Relaxed structures from a DFT study of the reaction Al (adatom) + Si (top layer) → Al (top layer) + Si (adatom) (an adatom's exchange into the top layer) on clean Si(001)-2×1, strained by +1.5% in its plane

They can include metastable forms and reference structures, such as a clean host or a free molecule. Learned potentials proposed many of the starting structures, and made any amorphous part.

A slab (AlH32Si112, net moment 1 μB), relaxed in r2SCAN+rVV10 with the first 64 atoms held:
145
Lattice="15.6054 0 0 0 15.6054 0 0 0 22.5" pbc="T T F"
H 1.951 0.807 6
H 5.852 0.807 6
H 9.753 0.807 6
H 13.655 0.807 6
H 1.951 3.094 6
H 5.852 3.094 6
H 9.753 3.094 6
H 13.655 3.094 6
H 1.951 4.708 6
H 5.852 4.708 6
H 9.753 4.708 6
H 13.655 4.708 6
H 1.951 6.996 6
H 5.852 6.996 6
H 9.753 6.996 6
H 13.655 6.996 6
H 1.951 8.61 6
H 5.852 8.61 6
H 9.753 8.61 6
H 13.655 8.61 6
H 1.951 10.897 6
H 5.852 10.897 6
H 9.753 10.897 6
H 13.655 10.897 6
H 1.951 12.511 6
H 5.852 12.511 6
H 9.753 12.511 6
H 13.655 12.511 6
H 1.951 14.798 6
H 5.852 14.798 6
H 9.753 14.798 6
H 13.655 14.798 6
Si 1.951 1.951 6.955
Si 5.852 1.951 6.955
Si 9.753 1.951 6.955
Si 13.655 1.951 6.955
Si 1.951 5.852 6.955
Si 5.852 5.852 6.955
Si 9.753 5.852 6.955
Si 13.655 5.852 6.955
Si 1.951 9.753 6.955
Si 5.852 9.753 6.955
Si 9.753 9.753 6.955
Si 13.655 9.753 6.955
Si 1.951 13.655 6.955
Si 5.852 13.655 6.955
Si 9.753 13.655 6.955
Si 13.655 13.655 6.955
Si 0 1.951 8.3
Si 3.901 1.951 8.3
Si 7.803 1.951 8.3
Si 11.704 1.951 8.3
Si 0 5.852 8.3
Si 3.901 5.852 8.3
Si 7.803 5.852 8.3
Si 11.704 5.852 8.3
Si 0 9.753 8.3
Si 3.901 9.753 8.3
Si 7.803 9.753 8.3
Si 11.704 9.753 8.3
Si 0 13.655 8.3
Si 3.901 13.655 8.3
Si 7.803 13.655 8.3
Si 11.704 13.655 8.3
Si 3.959 0.001 9.639
Si 15.581 0 9.644
Si 7.746 3.905 9.648
Si 15.539 3.903 9.64
Si 3.958 7.798 9.629
Si 7.789 7.799 9.641
Si 11.769 7.797 9.636
Si 15.59 7.801 9.642
Si 3.917 11.707 9.639
Si 7.759 11.703 9.641
Si 11.738 11.71 9.631
Si 15.548 11.706 9.635
Si 7.784 15.603 9.647
Si 3.919 3.904 9.65
Si 11.71 3.906 9.652
Si 11.745 15.6 9.654
Si 1.978 0.004 10.877
Si 1.913 3.903 10.881
Si 9.717 3.919 10.91
Si 1.984 7.8 10.876
Si 9.789 7.779 10.874
Si 1.922 11.705 10.878
Si 9.754 11.705 10.871
Si 9.762 15.593 10.917
Si 5.875 0.007 11.087
Si 13.672 0.003 11.092
Si 5.83 3.908 11.099
Si 13.623 3.91 11.09
Si 5.868 7.785 11.066
Si 13.685 7.799 11.084
Si 5.829 11.709 11.072
Si 13.639 11.706 11.082
Si 9.868 9.745 12.119
Si 1.946 1.951 12.188
Si 9.739 1.954 12.199
Si 1.947 5.854 12.19
Si 9.742 5.865 12.235
Si 1.958 9.753 12.182
Si 9.759 13.622 12.22
Si 1.946 13.658 12.182
Si 5.823 9.742 12.431
Si 5.849 1.954 12.493
Si 13.649 1.959 12.483
Si 5.855 5.862 12.506
Si 13.639 5.859 12.494
Si 13.668 9.753 12.467
Si 5.826 13.655 12.478
Si 13.655 13.654 12.486
Si 7.966 9.729 13.48
Si 3.779 1.852 13.716
Si 11.58 1.895 13.702
Si 0.109 2.053 13.715
Si 7.911 2.076 13.727
Si 0.107 5.755 13.715
Si 3.781 5.958 13.718
Si 3.788 9.647 13.714
Si 11.619 9.639 13.687
Si 0.122 9.854 13.704
Si 0.116 13.551 13.712
Si 7.883 13.613 13.718
Si 11.587 13.713 13.715
Si 3.771 13.766 13.715
Si 7.92 5.8 13.75
Si 11.584 6.001 13.755
Si 0.99 0.002 14.443
Si 2.901 3.906 14.444
Si 10.704 3.953 14.438
Si 0.993 7.802 14.444
Si 2.903 11.704 14.431
Si 8.805 0.037 14.457
Si 8.705 7.829 14.719
Si 10.999 11.658 14.706
Si 8.614 11.621 14.795
Si 11.025 0.008 15.04
Si 3.219 0.007 15.133
Si 0.672 3.905 15.12
Si 8.481 3.926 15.116
Si 3.225 7.804 15.134
Si 0.679 11.699 15.122
Si 11.11 7.863 15.208
Al 8.12 9.677 16.253

A slab (AlH32Si112, net moment 1 μB), relaxed in r2SCAN+rVV10 with the first 64 atoms held:
145
Lattice="15.6054 0 0 0 15.6054 0 0 0 22.5" pbc="T T F"
H 1.951 0.807 6
H 5.852 0.807 6
H 9.753 0.807 6
H 13.655 0.807 6
H 1.951 3.094 6
H 5.852 3.094 6
H 9.753 3.094 6
H 13.655 3.094 6
H 1.951 4.708 6
H 5.852 4.708 6
H 9.753 4.708 6
H 13.655 4.708 6
H 1.951 6.996 6
H 5.852 6.996 6
H 9.753 6.996 6
H 13.655 6.996 6
H 1.951 8.61 6
H 5.852 8.61 6
H 9.753 8.61 6
H 13.655 8.61 6
H 1.951 10.897 6
H 5.852 10.897 6
H 9.753 10.897 6
H 13.655 10.897 6
H 1.951 12.511 6
H 5.852 12.511 6
H 9.753 12.511 6
H 13.655 12.511 6
H 1.951 14.798 6
H 5.852 14.798 6
H 9.753 14.798 6
H 13.655 14.798 6
Si 1.951 1.951 6.955
Si 5.852 1.951 6.955
Si 9.753 1.951 6.955
Si 13.655 1.951 6.955
Si 1.951 5.852 6.955
Si 5.852 5.852 6.955
Si 9.753 5.852 6.955
Si 13.655 5.852 6.955
Si 1.951 9.753 6.955
Si 5.852 9.753 6.955
Si 9.753 9.753 6.955
Si 13.655 9.753 6.955
Si 1.951 13.655 6.955
Si 5.852 13.655 6.955
Si 9.753 13.655 6.955
Si 13.655 13.655 6.955
Si 0 1.951 8.3
Si 3.901 1.951 8.3
Si 7.803 1.951 8.3
Si 11.704 1.951 8.3
Si 0 5.852 8.3
Si 3.901 5.852 8.3
Si 7.803 5.852 8.3
Si 11.704 5.852 8.3
Si 0 9.753 8.3
Si 3.901 9.753 8.3
Si 7.803 9.753 8.3
Si 11.704 9.753 8.3
Si 0 13.655 8.3
Si 3.901 13.655 8.3
Si 7.803 13.655 8.3
Si 11.704 13.655 8.3
Si 3.968 0.001 9.637
Si 15.595 0.006 9.638
Si 3.914 3.9 9.643
Si 7.745 3.905 9.641
Si 11.727 3.902 9.638
Si 15.538 3.907 9.643
Si 3.951 7.795 9.626
Si 7.785 7.802 9.644
Si 11.751 7.802 9.645
Si 15.588 7.796 9.637
Si 3.92 11.709 9.638
Si 15.553 11.709 9.626
Si 7.759 11.704 9.651
Si 11.716 11.705 9.652
Si 7.796 15.601 9.655
Si 11.749 15.599 9.656
Si 1.989 0.006 10.876
Si 1.913 3.902 10.88
Si 9.737 3.902 10.875
Si 1.978 7.8 10.875
Si 9.772 7.813 10.904
Si 1.922 11.709 10.873
Si 9.731 11.694 10.926
Si 9.775 15.564 10.937
Si 13.689 0.022 11.073
Si 5.822 3.89 11.084
Si 13.62 3.92 11.099
Si 5.858 7.781 11.061
Si 13.68 7.8 11.073
Si 5.828 11.721 11.074
Si 13.649 11.727 11.062
Si 5.88 15.601 11.087
Si 1.952 1.953 12.19
Si 9.745 1.951 12.188
Si 9.721 5.849 12.189
Si 1.939 5.853 12.186
Si 9.765 9.748 12.239
Si 1.948 9.755 12.173
Si 1.963 13.659 12.181
Si 9.772 13.612 12.292
Si 5.788 9.745 12.408
Si 13.704 9.763 12.422
Si 5.853 1.942 12.486
Si 13.657 1.969 12.483
Si 5.84 5.836 12.479
Si 13.632 5.876 12.512
Si 5.867 13.659 12.495
Si 13.688 13.686 12.456
Si 7.815 9.615 13.622
Si 3.788 1.852 13.719
Si 11.586 1.898 13.703
Si 7.917 2.025 13.716
Si 0.116 2.059 13.718
Si 7.919 5.659 13.691
Si 0.107 5.756 13.723
Si 3.777 5.952 13.709
Si 3.772 9.648 13.695
Si 11.688 9.808 13.656
Si 0.124 9.864 13.698
Si 0.13 13.563 13.697
Si 11.666 13.741 13.712
Si 3.794 13.763 13.708
Si 11.534 5.954 13.756
Si 7.881 13.552 13.824
Si 1.001 0.007 14.439
Si 2.9 3.901 14.444
Si 0.996 7.81 14.434
Si 2.909 11.71 14.424
Si 8.834 15.592 14.408
Si 10.631 3.909 14.469
Si 8.379 7.686 14.752
Al 8.861 11.465 14.83
Si 10.967 7.961 14.944
Si 11.274 11.752 14.883
Si 3.23 0.002 15.125
Si 11.053 0.016 15.053
Si 0.671 3.906 15.133
Si 3.225 7.805 15.118
Si 0.681 11.712 15.108
Si 8.408 3.854 15.163
Si 9.394 8.95 16.363
